Relaxed crystal structures

Mg3ScO4 (Cmmm), relaxed in r2SCAN:
{"group": "Cmmm", "cell": {"a": 8.601, "b": 6.201, "c": 2.974}, "sites": [["Sc", "2a", 0, 0, 0], ["Mg", "2b", 0.5, 0, 0], ["Mg", "4f", 0.25, 0.25, 0.5], ["O", "4g", 0.2523, 0, 0], ["O", "4j", 0, 0.2699, 0.5]]}
